Relaxed structures: P63/mmc CrSb(10-10) on I4/mmm HfH2(101)

4 cells of CrSb(10-10) on 10 of HfH2(101), with [0001] along [10-1]; the film is strained by +3.6% and +0.4% in the plane and −2.2% along its normal. The learned potential PET-MAD placed the film on the substrate, for up to three pairs of terminations. DFT then relaxed up to 6 Å on each side of the interface, with the rest of the substrate held and the rest of the film rigid, and the same atoms of each slab alone.

The interface (32 Cr, 80 H, 40 Hf and 32 Sb atoms), relaxed in r2SCAN+rVV10:
184
Lattice="-4.6813 2.9256 0 -9.1421 -14.6282 0 0 0 38.4" pbc="T T F"
H -12.834 -10.287 7.128
H -9.579 -10.287 7.128
H -11.005 -7.361 7.128
H -7.751 -7.361 7.128
H -9.177 -4.435 7.128
H -5.922 -4.435 7.128
H -7.349 -1.51 7.128
H -4.094 -1.51 7.128
H -5.52 1.416 7.128
H -2.265 1.416 7.128
Hf -9.752 -12.218 7.939
Hf -11.179 -9.292 7.939
Hf -7.924 -9.292 7.939
Hf -9.351 -6.366 7.939
Hf -6.096 -6.366 7.939
Hf -7.522 -3.441 7.939
Hf -4.267 -3.441 7.939
Hf -5.694 -0.515 7.939
Hf -2.439 -0.515 7.939
Hf -3.865 2.411 7.939
H -11.399 -11.191 8.625
H -8.144 -11.191 8.625
H -9.57 -8.266 8.625
H -6.315 -8.266 8.625
H -7.742 -5.34 8.625
H -4.487 -5.34 8.625
H -5.913 -2.415 8.625
H -2.658 -2.415 8.625
H -4.085 0.511 8.625
H -0.83 0.511 8.625
H -9.984 -12.072 9.956
H -11.41 -9.146 9.956
H -8.155 -9.146 9.956
H -9.582 -6.221 9.956
H -6.327 -6.221 9.956
H -7.753 -3.295 9.956
H -4.498 -3.295 9.956
H -5.925 -0.369 9.956
H -2.67 -0.369 9.956
H -4.096 2.556 9.956
Hf -11.613 -11.054 10.692
Hf -8.358 -11.054 10.692
Hf -9.784 -8.128 10.692
Hf -6.529 -8.128 10.692
Hf -7.956 -5.203 10.692
Hf -4.701 -5.203 10.692
Hf -6.128 -2.277 10.692
Hf -2.873 -2.277 10.692
Hf -4.299 0.648 10.692
Hf -1.044 0.648 10.692
H -8.554 -12.964 11.361
H -9.981 -10.038 11.361
H -6.726 -10.038 11.361
H -8.152 -7.113 11.361
H -4.897 -7.113 11.361
H -6.324 -4.187 11.361
H -3.069 -4.187 11.361
H -4.495 -1.261 11.361
H -1.241 -1.261 11.361
H -2.667 1.664 11.361
H -11.846 -10.907 12.698
H -8.629 -10.9 12.732
H -10.061 -7.952 12.72
H -6.784 -7.947 12.733
H -8.187 -5.053 12.698
H -4.915 -5.041 12.719
H -6.354 -2.123 12.717
H -3.1 -2.131 12.735
H -4.534 0.79 12.717
H -1.28 0.775 12.718
Hf -8.806 -12.819 13.369
Hf -10.267 -9.833 13.364
Hf -7.027 -9.847 13.356
Hf -8.46 -6.941 13.364
Hf -5.136 -6.946 13.37
Hf -6.578 -4.012 13.366
Hf -3.288 -4.027 13.44
Hf -4.764 -1.091 13.406
Hf -1.479 -1.131 13.44
Hf -2.934 1.82 13.365
H -10.402 -11.783 14.021
H -6.767 -5.966 14.021
H -11.885 -8.825 14.095
H -10.075 -5.929 14.096
H -8.186 -3.015 14.111
H -4.915 -3.02 14.085
H -3.097 -0.11 14.085
H -4.535 2.828 14.11
H -8.614 -8.855 14.16
H -6.358 -0.095 14.187
H -12.21 -12.699 15.398
H -8.933 -12.734 15.418
H -7.087 -9.807 15.441
H -5.265 -6.867 15.419
H -6.733 -3.936 15.399
H -10.376 -9.691 15.464
H -8.632 -6.903 15.464
H -3.398 -3.959 15.458
H -1.586 -1.059 15.458
H -4.899 -1.004 15.456
H -8.872 -10.672 15.744
H -7.091 -7.825 15.747
Hf -10.602 -11.644 16.016
Hf -6.976 -5.842 16.016
Hf -11.977 -8.755 16.142
Hf -10.175 -5.873 16.143
Hf -5.091 -2.942 16.11
Hf -3.24 0.019 16.109
Hf -13.782 -11.694 16.202
Hf -8.324 -2.963 16.203
Hf -8.708 -8.794 16.331
Hf -6.442 -0.039 16.442
H -10.705 -13.53 16.525
H -5.327 -4.924 16.527
H -3.427 -1.924 16.589
H -12.128 -10.671 16.84
H -8.519 -4.898 16.84
H -6.634 -2.022 16.857
H -4.744 1.003 16.857
H -10.347 -7.77 16.959
Sb -9.079 -11.115 18.433
Sb -6.782 -7.442 18.433
Sb -3.991 -3.991 18.521
Sb -1.815 -0.51 18.52
Cr -6.625 -10.095 19.211
Cr -4.433 -1.294 19.213
Cr -11.332 -12.4 19.334
Cr -6.615 -4.853 19.335
Cr -8.841 -13.763 19.491
Cr -4.299 -6.494 19.493
Cr -9.005 -8.607 19.581
Cr -1.911 -2.87 19.686
Sb -11.292 -9.713 20.608
Sb -9.013 -6.066 20.608
Sb -6.598 -2.463 20.669
Sb -4.331 1.166 20.668
Sb -10.101 -13.006 21.862
Sb -7.691 -9.427 21.858
Sb -5.532 -5.695 21.862
Sb -3.286 -2.009 21.872
Cr -7.745 -11.95 23.025
Cr -10.097 -10.454 23.006
Cr -5.447 -8.275 23.025
Cr -7.824 -6.814 23.005
Cr -3.168 -4.63 23.01
Cr -0.878 -0.969 23.009
Cr -5.522 -3.162 23.061
Cr -3.231 0.506 23.061
Sb -12.402 -11.569 24.215
Sb -10.117 -7.912 24.215
Sb -7.831 -4.255 24.215
Sb -5.545 -0.598 24.215
Sb -8.919 -11.203 25.39
Sb -6.633 -7.546 25.39
Sb -4.348 -3.889 25.39
Sb -2.062 -0.232 25.39
Cr -8.891 -13.763 26.564
Cr -11.232 -12.3 26.564
Cr -6.606 -10.106 26.564
Cr -8.946 -8.643 26.564
Cr -4.32 -6.449 26.564
Cr -6.661 -4.986 26.564
Cr -2.035 -2.792 26.564
Cr -4.375 -1.329 26.564
Sb -11.259 -9.74 27.739
Sb -8.974 -6.083 27.739
Sb -6.688 -2.426 27.739
Sb -4.403 1.231 27.739
Sb -10.062 -13.032 28.914
Sb -7.776 -9.375 28.914
Sb -5.49 -5.718 28.914
Sb -3.205 -2.061 28.914
Cr -7.748 -11.935 30.089
Cr -10.089 -10.472 30.089
Cr -5.463 -8.278 30.089
Cr -7.803 -6.815 30.089
Cr -3.177 -4.62 30.089
Cr -5.518 -3.158 30.089
Cr -0.892 -0.963 30.089
Cr -3.232 0.499 30.089
Sb -12.402 -11.569 31.264
Sb -10.117 -7.912 31.264
Sb -7.831 -4.255 31.264
Sb -5.545 -0.598 31.264

The strained slab of P63/mmc CrSb(10-10) alone (32 Cr and 32 Sb atoms), relaxed in r2SCAN+rVV10:
64
Lattice="-4.6813 2.9256 0 -9.1421 -14.6282 0 0 0 26.88" pbc="T T F"
Sb -8.82 -11.251 7.073
Sb -6.535 -7.593 7.073
Sb -4.249 -3.936 7.073
Sb -1.963 -0.279 7.073
Cr -8.815 -13.796 8.155
Cr -11.111 -12.362 8.155
Cr -6.53 -10.139 8.155
Cr -8.825 -8.705 8.155
Cr -4.244 -6.482 8.155
Cr -6.54 -5.048 8.155
Cr -1.958 -2.825 8.155
Cr -4.254 -1.391 8.155
Sb -11.161 -9.788 9.191
Sb -8.875 -6.131 9.191
Sb -6.59 -2.474 9.191
Sb -4.304 1.184 9.191
Sb -9.963 -13.079 10.571
Sb -7.677 -9.422 10.571
Sb -5.392 -5.765 10.571
Sb -3.106 -2.108 10.571
Cr -7.633 -11.992 11.663
Cr -10.007 -10.508 11.663
Cr -5.347 -8.335 11.663
Cr -7.722 -6.851 11.663
Cr -3.062 -4.678 11.663
Cr -5.436 -3.194 11.663
Cr -0.776 -1.021 11.663
Cr -3.151 0.463 11.663
Sb -12.304 -11.616 12.853
Sb -10.018 -7.959 12.853
Sb -7.733 -4.302 12.853
Sb -5.447 -0.645 12.853
Sb -8.82 -11.25 14.027
Sb -6.535 -7.593 14.027
Sb -4.249 -3.936 14.027
Sb -1.964 -0.279 14.027
Cr -8.793 -13.81 15.202
Cr -11.133 -12.348 15.202
Cr -6.507 -10.153 15.202
Cr -8.848 -8.691 15.202
Cr -4.222 -6.496 15.202
Cr -6.562 -5.033 15.202
Cr -1.936 -2.839 15.202
Cr -4.277 -1.376 15.202
Sb -11.161 -9.788 16.377
Sb -8.875 -6.131 16.377
Sb -6.59 -2.473 16.377
Sb -4.304 1.184 16.377
Sb -9.963 -13.079 17.552
Sb -7.677 -9.422 17.552
Sb -5.392 -5.765 17.552
Sb -3.106 -2.108 17.552
Cr -7.65 -11.982 18.726
Cr -9.991 -10.519 18.726
Cr -5.364 -8.325 18.726
Cr -7.705 -6.862 18.726
Cr -3.079 -4.668 18.726
Cr -5.42 -3.205 18.726
Cr -0.793 -1.011 18.726
Cr -3.134 0.452 18.726
Sb -12.304 -11.616 19.901
Sb -10.018 -7.959 19.901
Sb -7.733 -4.302 19.901
Sb -5.447 -0.645 19.901
